Relaxed structures from a DFT study of C on Ge's site at the 90° Shockley partial in Ge (Fd-3m)

They can include metastable forms and reference structures, such as a clean host or a free molecule. Learned potentials proposed many of the starting structures, and made any amorphous part.

The defect in the dipole's cell (CGe575, charge -2), relaxed in r2SCAN:
576
Lattice="19.6782 -19.7375 0.0104 21.9969 19.7375 -0.0297 0 0 16.0607" pbc="T T T"
Ge 20.508 -16.86 0.015
Ge 22.789 -16.022 0.013
Ge 15.731 -13.584 0.017
Ge 22.697 -13.564 0.011
Ge 18.048 -12.748 0.018
Ge 24.976 -12.696 0.008
Ge 11.01 -10.305 0.015
Ge 18.019 -10.278 0.014
Ge 24.951 -10.255 0.005
Ge 20.342 -9.456 0.013
Ge 20.374 -6.992 0.013
Ge 27.265 -7.001 -0.001
Ge 15.73 -6.16 0.005
Ge 22.699 -6.168 0.01
Ge 29.569 -6.2 0.016
Ge 8.612 -6.148 0.003
Ge 15.835 -3.689 0.005
Ge 22.813 -3.706 0.012
Ge 3.816 -2.881 0.011
Ge 18.21 -2.878 0.006
Ge 25.146 -2.883 0.003
Ge 18.527 -0.425 0.008
Ge 1.124 0.41 0.027
Ge 20.862 0.416 -0.011
Ge 35.521 2.779 -0.013
Ge 21.158 2.868 -0.005
Ge 14.361 3.019 0.011
Ge 30.623 3.578 0.049
Ge 23.504 3.697 -0.004
Ge 37.82 3.684 -0.004
Ge 16.662 3.771 -0.001
Ge 30.652 6.078 0.017
Ge 16.719 6.209 0.001
Ge 23.614 6.158 -0.007
Ge 33 6.926 -0.007
Ge 19.028 7.005 -0.007
Ge 25.956 6.967 -0.004
Ge 25.985 9.437 -0.009
Ge 19.046 9.452 -0.004
Ge 14.435 10.32 -0.012
Ge 21.35 10.277 -0.012
Ge 28.318 10.254 0.003
Ge 21.31 12.734 -0.016
Ge 28.29 12.733 -0.014
Ge 14.403 12.775 0.016
Ge 16.717 13.5 -0.01
Ge 23.615 13.559 -0.019
Ge 23.507 16.021 -0.021
Ge 3.491 -0.416 0.073
Ge 7.95 0.45 0.063
Ge 13.93 0.64 0.269
Ge 32.502 -0.74 0.61
Ge 11.607 0.649 1.295
Ge 34.792 -0.656 1.713
Ge 11.045 3.003 1.833
Ge 12.195 -6.086 1.946
Ge 12.235 -3.581 1.868
Ge 24.346 0.402 1.94
Ge 8.718 7.065 1.936
Ge 17.045 -16.867 2.021
Ge 19.339 -16.023 2.023
Ge 19.234 -13.565 2.021
Ge 26.126 -13.53 2
Ge 14.506 -12.803 2.024
Ge 21.537 -12.737 2.018
Ge 14.504 -10.305 2.011
Ge 21.505 -10.279 2.015
Ge 28.378 -10.252 1.984
Ge 16.84 -9.466 2.024
Ge 30.69 -9.495 2.002
Ge 9.839 -9.444 2.025
Ge 23.809 -9.443 2.015
Ge 30.684 -7.079 2.007
Ge 16.876 -6.985 2.024
Ge 23.836 -6.992 2.015
Ge 9.843 -6.935 2.007
Ge 19.221 -6.17 2.023
Ge 26.148 -6.174 2.008
Ge 5.023 -3.693 2.023
Ge 19.333 -3.702 2.025
Ge 26.288 -3.725 1.988
Ge 35.222 -3.041 2.016
Ge 21.684 -2.877 2.016
Ge 28.62 -2.925 2.011
Ge 7.345 -2.832 2.036
Ge 14.679 -2.815 1.993
Ge 28.814 -0.467 1.957
Ge 21.974 -0.422 1.991
Ge 17.497 0.427 2.039
Ge 39.354 0.406 1.98
Ge 4.268 2.882 2.012
Ge 17.723 2.885 2.01
Ge 24.662 2.854 1.99
Ge 34.181 3.508 1.992
Ge 27.057 3.635 1.988
Ge 20.046 3.703 2.007
Ge 6.512 3.766 1.978
Ge 13.274 3.902 1.991
Ge 34.167 6.035 1.99
Ge 27.133 6.117 1.993
Ge 20.15 6.16 2.001
Ge 13.299 6.309 2.004
Ge 29.493 6.913 2.04
Ge 22.47 6.99 2.001
Ge 15.6 7.066 1.997
Ge 29.509 9.418 2.01
Ge 15.594 9.503 1.999
Ge 22.5 9.452 1.998
Ge 17.9 10.278 2.003
Ge 24.822 10.274 1.997
Ge 17.864 12.717 2.006
Ge 24.793 12.741 1.992
Ge 20.146 13.554 1.993
Ge 27.113 13.574 1.995
Ge 19.999 16.003 1.963
Ge 22.29 16.839 1.973
Ge 22.005 19.303 1.994
Ge 32.973 -6.289 2.107
Ge 32.958 -3.876 2.07
Ge 15.185 -0.385 2.08
Ge 4.668 0.431 2.081
Ge 31.735 2.706 2.092
Ge 7.083 -0.359 2.187
Ge 31.123 0.281 2.372
Ge 11.75 -0.36 3.599
Ge 35.752 0.337 3.822
Ge 11.125 -2.766 3.906
Ge 38.165 -0.449 3.934
Ge 27.675 0.368 3.939
Ge 9.889 3.852 3.857
Ge 9.873 6.274 3.92
Ge 20.512 -16.858 4.03
Ge 22.791 -16.016 4.03
Ge 15.728 -13.594 4.024
Ge 22.69 -13.565 4.025
Ge 18.047 -12.757 4.028
Ge 24.978 -12.733 4.018
Ge 11.008 -10.319 4.024
Ge 18.023 -10.288 4.025
Ge 24.94 -10.289 4.018
Ge 20.345 -9.463 4.024
Ge 27.232 -9.471 4
Ge 13.335 -9.439 4.013
Ge 20.379 -7 4.023
Ge 27.237 -7.045 4.013
Ge 13.352 -6.932 3.984
Ge 29.547 -6.316 4.014
Ge 22.701 -6.169 4.022
Ge 8.677 -6.065 4.025
Ge 15.713 -6.133 4.03
Ge 29.584 -3.912 4.025
Ge 15.795 -3.65 4.036
Ge 22.83 -3.713 4.009
Ge 8.663 -3.542 4.014
Ge 3.779 -2.892 4.017
Ge 18.192 -2.863 4.038
Ge 25.162 -2.894 3.998
Ge 3.47 -0.427 4.027
Ge 25.363 -0.436 3.982
Ge 1.141 0.417 4.004
Ge 20.882 0.412 4.037
Ge 28.174 2.796 4.027
Ge 35.491 2.809 3.978
Ge 14.3 2.913 3.973
Ge 21.17 2.867 4.011
Ge 7.624 3.011 4.011
Ge 16.607 3.728 4.008
Ge 23.519 3.691 4.003
Ge 37.811 3.673 3.992
Ge 16.695 6.185 4.005
Ge 23.625 6.158 4.002
Ge 33.002 6.906 4.01
Ge 19.011 6.984 4.006
Ge 25.97 6.969 4
Ge 12.16 7.071 4.012
Ge 19.035 9.433 4.005
Ge 26.002 9.449 3.998
Ge 12.151 9.489 4.021
Ge 14.463 10.246 4.04
Ge 21.337 10.27 4.004
Ge 28.34 10.283 4.011
Ge 21.302 12.727 4.001
Ge 28.335 12.78 3.996
Ge 16.717 13.512 4.026
Ge 23.604 13.55 3.997
Ge 23.478 16.007 3.983
Ge 18.888 16.839 3.996
Ge 36.326 -3.786 4.052
Ge 31.813 -3.023 4.145
Ge 18.507 -0.408 4.087
Ge 14.04 0.452 4.056
Ge 30.622 3.531 4.136
Ge 30.654 6.045 4.067
Ge 14.447 12.663 4.082
Ge 8.051 0.621 4.294
Ge 31.252 -0.676 4.701
Ge 10.363 0.635 5.332
Ge 28.936 -0.652 5.748
Ge 39.345 0.403 5.939
Ge 10.926 2.977 5.864
Ge 17.019 -16.871 6.036
Ge 19.322 -16.035 6.038
Ge 19.224 -13.573 6.039
Ge 26.123 -13.516 6.04
Ge 14.553 -12.753 6.034
Ge 21.529 -12.746 6.036
Ge 14.528 -10.274 6.017
Ge 21.494 -10.289 6.035
Ge 28.384 -10.263 6.003
Ge 9.839 -9.457 6.035
Ge 16.861 -9.452 6.031
Ge 23.798 -9.461 6.027
Ge 30.683 -9.465 6.039
Ge 16.892 -6.981 6.026
Ge 23.822 -7.012 6.03
Ge 30.678 -7.045 6.05
Ge 9.843 -6.948 6.026
Ge 19.235 -6.168 6.03
Ge 26.129 -6.208 6.023
Ge 12.191 -6.095 6.007
Ge 26.201 -3.772 6.026
Ge 4.996 -3.715 6.018
Ge 19.363 -3.707 6.028
Ge 12.219 -3.591 5.976
Ge 28.505 -3.028 6.012
Ge 21.721 -2.879 6.029
Ge 35.167 -2.931 6.036
Ge 7.303 -2.83 6.011
Ge 34.897 -0.466 5.953
Ge 22.001 -0.427 6.035
Ge 24.336 0.411 6.018
Ge 4.27 2.892 6.026
Ge 17.703 2.887 6.023
Ge 24.647 2.864 6.018
Ge 34.316 3.646 6.027
Ge 13.235 3.742 5.992
Ge 20.039 3.697 6.015
Ge 27.021 3.669 6.019
Ge 6.52 3.787 6.039
Ge 27.119 6.139 6.016
Ge 34.231 6.124 6.016
Ge 13.269 6.188 6.003
Ge 20.143 6.157 6.014
Ge 29.478 6.931 6.049
Ge 8.732 7.043 5.955
Ge 15.574 6.993 6.025
Ge 22.468 6.981 6.011
Ge 15.592 9.43 6.044
Ge 22.495 9.445 6.01
Ge 29.504 9.428 6.021
Ge 17.895 10.241 6.017
Ge 24.819 10.261 6.007
Ge 17.869 12.681 6.015
Ge 24.786 12.729 6.002
Ge 20.145 13.551 6.01
Ge 27.103 13.557 6.002
Ge 20.048 16.008 6.008
Ge 22.327 16.846 6.003
Ge 22.032 19.312 5.977
Ge 32.976 -6.27 6.093
Ge 14.632 -2.816 6.067
Ge 6.801 -0.39 6.121
Ge 4.495 0.424 6.062
Ge 17.323 0.438 6.094
Ge 31.994 2.774 6.14
Ge 32.952 -3.852 6.15
Ge 14.898 -0.346 6.195
Ge 32.618 0.364 6.433
Ge 10.226 -0.391 7.61
Ge 10.846 -2.805 7.909
Ge 27.972 0.329 7.863
Ge 36.042 0.374 7.924
Ge 9.891 3.839 7.905
Ge 20.504 -16.862 8.048
Ge 22.786 -16.024 8.044
Ge 15.736 -13.574 8.049
Ge 22.695 -13.565 8.043
Ge 18.053 -12.742 8.049
Ge 24.974 -12.697 8.039
Ge 11.011 -10.31 8.045
Ge 18.023 -10.274 8.045
Ge 24.949 -10.255 8.037
Ge 13.345 -9.46 8.028
Ge 20.346 -9.452 8.044
Ge 27.25 -9.437 8.012
Ge 13.376 -6.97 8
Ge 20.379 -6.989 8.043
Ge 27.273 -6.998 8.032
Ge 15.73 -6.159 8.035
Ge 22.706 -6.166 8.041
Ge 8.611 -6.149 8.032
Ge 36.317 -3.806 8.014
Ge 8.52 -3.671 8.018
Ge 15.838 -3.689 8.032
Ge 22.836 -3.705 8.048
Ge 3.806 -2.884 8.049
Ge 18.214 -2.876 8.032
Ge 25.179 -2.885 8.049
Ge 18.53 -0.422 8.036
Ge 25.543 -0.44 7.965
Ge 38.342 -0.443 7.984
Ge 20.866 0.416 8.019
Ge 28.221 2.798 7.989
Ge 35.526 2.809 8.039
Ge 7.673 2.914 8.021
Ge 21.159 2.868 8.025
Ge 14.36 3.021 8.043
Ge 23.506 3.695 8.024
Ge 37.827 3.697 8.032
Ge 16.66 3.777 8.035
Ge 30.659 6.059 8.049
Ge 16.715 6.218 8.043
Ge 23.614 6.157 8.021
Ge 9.866 6.26 7.963
Ge 33.003 6.919 8.025
Ge 12.165 7.036 8.006
Ge 19.027 7.004 8.026
Ge 25.957 6.965 8.025
Ge 25.984 9.436 8.019
Ge 12.159 9.456 8.017
Ge 19.044 9.451 8.03
Ge 21.346 10.279 8.021
Ge 28.318 10.25 8.029
Ge 21.309 12.737 8.019
Ge 28.289 12.731 8.013
Ge 16.719 13.499 8.013
Ge 23.613 13.559 8.014
Ge 23.495 16.02 8.023
Ge 18.884 16.829 8.017
Ge 29.58 -6.197 8.056
Ge 29.623 -3.753 8.07
Ge 3.487 -0.419 8.108
Ge 1.119 0.408 8.061
Ge 7.948 0.447 8.093
Ge 30.634 3.55 8.089
Ge 14.456 10.258 8.054
Ge 14.431 12.687 8.091
Ge 31.931 -3.004 8.239
Ge 13.929 0.642 8.3
Ge 32.49 -0.662 8.715
Ge 11.606 0.649 9.327
Ge 34.798 -0.647 9.747
Ge 12.235 -3.582 9.896
Ge 11.045 3.002 9.866
Ge 26.127 -13.528 10.03
Ge 21.537 -12.736 10.05
Ge 14.505 -10.304 10.042
Ge 21.506 -10.279 10.047
Ge 28.38 -10.249 10.014
Ge 30.692 -9.491 10.034
Ge 23.81 -9.442 10.049
Ge 30.689 -7.074 10.049
Ge 23.838 -6.991 10.047
Ge 9.844 -6.935 10.036
Ge 26.15 -6.173 10.042
Ge 12.196 -6.086 9.974
Ge 35.218 -3.035 10.044
Ge 21.685 -2.876 10.043
Ge 14.68 -2.815 10.02
Ge 28.832 -0.465 10.008
Ge 21.98 -0.422 10.02
Ge 24.355 0.401 9.971
Ge 39.356 0.407 10.024
Ge 4.268 2.883 10.043
Ge 17.724 2.885 10.041
Ge 24.664 2.854 10.02
Ge 34.178 3.511 10.045
Ge 27.059 3.634 10.02
Ge 20.047 3.703 10.037
Ge 6.512 3.767 10.008
Ge 13.274 3.902 10.024
Ge 34.167 6.037 10.028
Ge 27.134 6.117 10.023
Ge 20.15 6.16 10.032
Ge 13.299 6.309 10.041
Ge 22.47 6.989 10.03
Ge 8.719 7.068 9.967
Ge 29.51 9.418 10.035
Ge 22.5 9.452 10.028
Ge 17.9 10.28 10.039
Ge 24.822 10.273 10.026
Ge 17.862 12.719 10.035
Ge 24.793 12.741 10.023
Ge 20.144 13.554 10.031
Ge 27.113 13.573 10.024
Ge 22.289 16.839 10.035
Ge 22.006 19.303 10.034
Ge 17.045 -16.866 10.059
Ge 19.339 -16.022 10.057
Ge 19.234 -13.564 10.053
Ge 14.506 -12.801 10.056
Ge 16.841 -9.465 10.055
Ge 9.84 -9.444 10.053
Ge 16.877 -6.984 10.053
Ge 32.978 -6.279 10.141
Ge 19.222 -6.169 10.051
Ge 5.024 -3.694 10.056
Ge 19.335 -3.701 10.051
Ge 26.291 -3.723 10.067
Ge 28.623 -2.922 10.121
Ge 7.346 -2.832 10.067
Ge 15.185 -0.385 10.109
Ge 4.668 0.432 10.111
Ge 17.497 0.427 10.067
Ge 29.494 6.913 10.065
Ge 15.601 7.066 10.055
Ge 15.594 9.503 10.08
Ge 19.997 16.003 10.05
Ge 7.083 -0.359 10.219
Ge 31.73 2.708 10.164
Ge 32.962 -3.865 10.292
Ge 31.127 0.283 10.494
Ge 11.751 -0.361 11.63
Ge 11.128 -2.767 11.935
Ge 35.73 0.308 11.877
Ge 9.891 3.859 11.889
Ge 24.981 -12.729 12.049
Ge 27.237 -9.467 12.032
Ge 13.336 -9.435 12.043
Ge 27.234 -7.043 12.046
Ge 13.352 -6.93 12.014
Ge 22.808 -3.714 12.045
Ge 8.667 -3.542 12.043
Ge 25.131 -2.891 12.043
Ge 25.365 -0.435 12.019
Ge 38.151 -0.447 11.972
Ge 1.147 0.42 12.038
Ge 27.682 0.368 11.981
Ge 35.486 2.792 12.026
Ge 14.301 2.911 12.005
Ge 21.171 2.866 12.04
Ge 7.627 3.016 12.042
Ge 16.61 3.72 12.044
Ge 23.519 3.692 12.03
Ge 37.805 3.667 12.028
Ge 16.7 6.175 12.047
Ge 23.625 6.159 12.031
Ge 9.877 6.284 11.952
Ge 33.001 6.917 12.042
Ge 19.012 6.985 12.039
Ge 25.97 6.97 12.028
Ge 12.163 7.082 12.046
Ge 19.037 9.435 12.039
Ge 26.003 9.45 12.027
Ge 21.34 10.267 12.037
Ge 28.341 10.284 12.038
Ge 21.302 12.724 12.035
Ge 28.337 12.781 12.025
Ge 16.71 13.519 12.049
Ge 23.605 13.549 12.03
Ge 23.489 16.007 12.026
Ge 20.516 -16.855 12.062
Ge 22.795 -16.013 12.061
Ge 15.724 -13.598 12.056
Ge 22.693 -13.563 12.057
Ge 18.044 -12.76 12.059
Ge 11.009 -10.311 12.055
Ge 18.02 -10.291 12.055
Ge 24.944 -10.287 12.051
Ge 20.342 -9.465 12.054
Ge 20.376 -7.002 12.052
Ge 29.542 -6.312 12.053
Ge 22.696 -6.171 12.052
Ge 8.679 -6.064 12.054
Ge 15.714 -6.133 12.059
Ge 29.666 -3.917 12.122
Ge 36.229 -3.787 12.128
Ge 15.793 -3.65 12.064
Ge 3.788 -2.889 12.054
Ge 18.189 -2.864 12.063
Ge 3.475 -0.424 12.061
Ge 18.507 -0.411 12.114
Ge 14.041 0.45 12.086
Ge 20.881 0.412 12.063
Ge 28.172 2.8 12.064
Ge 30.65 6.07 12.101
Ge 12.155 9.502 12.055
Ge 14.445 10.312 12.107
Ge 18.817 16.838 12.071
Ge 30.608 3.568 12.175
Ge 14.416 12.756 12.165
Ge 8.053 0.626 12.323
Ge 31.958 -3.13 12.511
Ge 31.274 -0.739 12.821
Ge 10.365 0.638 13.363
Ge 28.927 -0.674 13.792
Ge 10.927 2.98 13.894
Ge 14.528 -10.271 14.048
Ge 28.418 -10.218 14.033
Ge 12.192 -6.093 14.038
Ge 5.009 -3.714 14.049
Ge 12.22 -3.59 14.007
Ge 28.476 -3.046 14.042
Ge 7.312 -2.828 14.041
Ge 34.81 -0.539 13.976
Ge 24.326 0.416 14.045
Ge 39.345 0.403 13.967
Ge 24.643 2.868 14.048
Ge 13.237 3.744 14.022
Ge 20.041 3.695 14.045
Ge 27.015 3.676 14.049
Ge 27.117 6.146 14.047
Ge 34.232 6.135 14.047
Ge 13.27 6.19 14.033
Ge 20.146 6.157 14.045
Ge 22.471 6.979 14.041
Ge 8.75 7.077 13.986
Ge 22.5 9.442 14.04
Ge 17.894 10.249 14.047
Ge 24.822 10.26 14.038
Ge 17.86 12.689 14.044
Ge 24.789 12.728 14.032
Ge 20.14 13.55 14.04
Ge 27.106 13.557 14.032
Ge 20.037 16.006 14.037
Ge 22.32 16.848 14.033
Ge 22.032 19.315 14.007
Ge 17.023 -16.872 14.065
Ge 19.324 -16.034 14.069
Ge 19.224 -13.574 14.069
Ge 26.138 -13.496 14.07
Ge 14.554 -12.75 14.065
Ge 21.528 -12.747 14.067
Ge 21.492 -10.291 14.065
Ge 9.839 -9.451 14.065
Ge 16.86 -9.452 14.061
Ge 23.795 -9.464 14.057
Ge 30.727 -9.396 14.069
Ge 16.89 -6.981 14.056
Ge 23.813 -7.017 14.06
Ge 30.734 -6.953 14.079
Ge 9.844 -6.944 14.057
Ge 19.232 -6.169 14.06
Ge 26.117 -6.215 14.053
Ge 32.972 -5.911 14.138
Ge 26.176 -3.782 14.056
Ge 19.349 -3.707 14.058
Ge 34.84 -3.061 14.084
Ge 21.698 -2.878 14.059
Ge 14.634 -2.817 14.097
Ge 21.992 -0.426 14.064
Ge 4.503 0.432 14.093
Ge 17.325 0.431 14.123
Ge 4.279 2.902 14.056
Ge 17.707 2.877 14.053
Ge 34.313 3.659 14.057
Ge 6.53 3.802 14.069
Ge 15.572 7.001 14.056
Ge 29.471 6.951 14.08
Ge 15.588 9.443 14.074
Ge 29.5 9.44 14.053
C 32.958 -3.848 14.181
Ge 6.806 -0.388 14.151
Ge 14.899 -0.348 14.225
Ge 31.984 2.817 14.167
Ge 32.598 0.422 14.478
Ge 10.227 -0.39 15.639
Ge 32.064 -3.125 15.938
Ge 10.848 -2.803 15.941
Ge 27.951 0.331 15.885
Ge 36.017 0.328 15.92
Ge 9.893 3.845 15.934
Ge 27.252 -9.436 16.041
Ge 13.376 -6.969 16.031
Ge 29.686 -3.766 16.034
Ge 36.233 -3.814 16.007
Ge 25.525 -0.438 15.991
Ge 38.329 -0.444 16.003
Ge 28.214 2.801 16.015
Ge 9.869 6.268 15.992
Ge 12.167 7.045 16.032
Ge 12.16 9.468 16.043
Ge 18.821 16.828 16.005
Ge 13.345 -9.459 16.058
Ge 8.524 -3.67 16.05
Ge 7.676 2.918 16.051
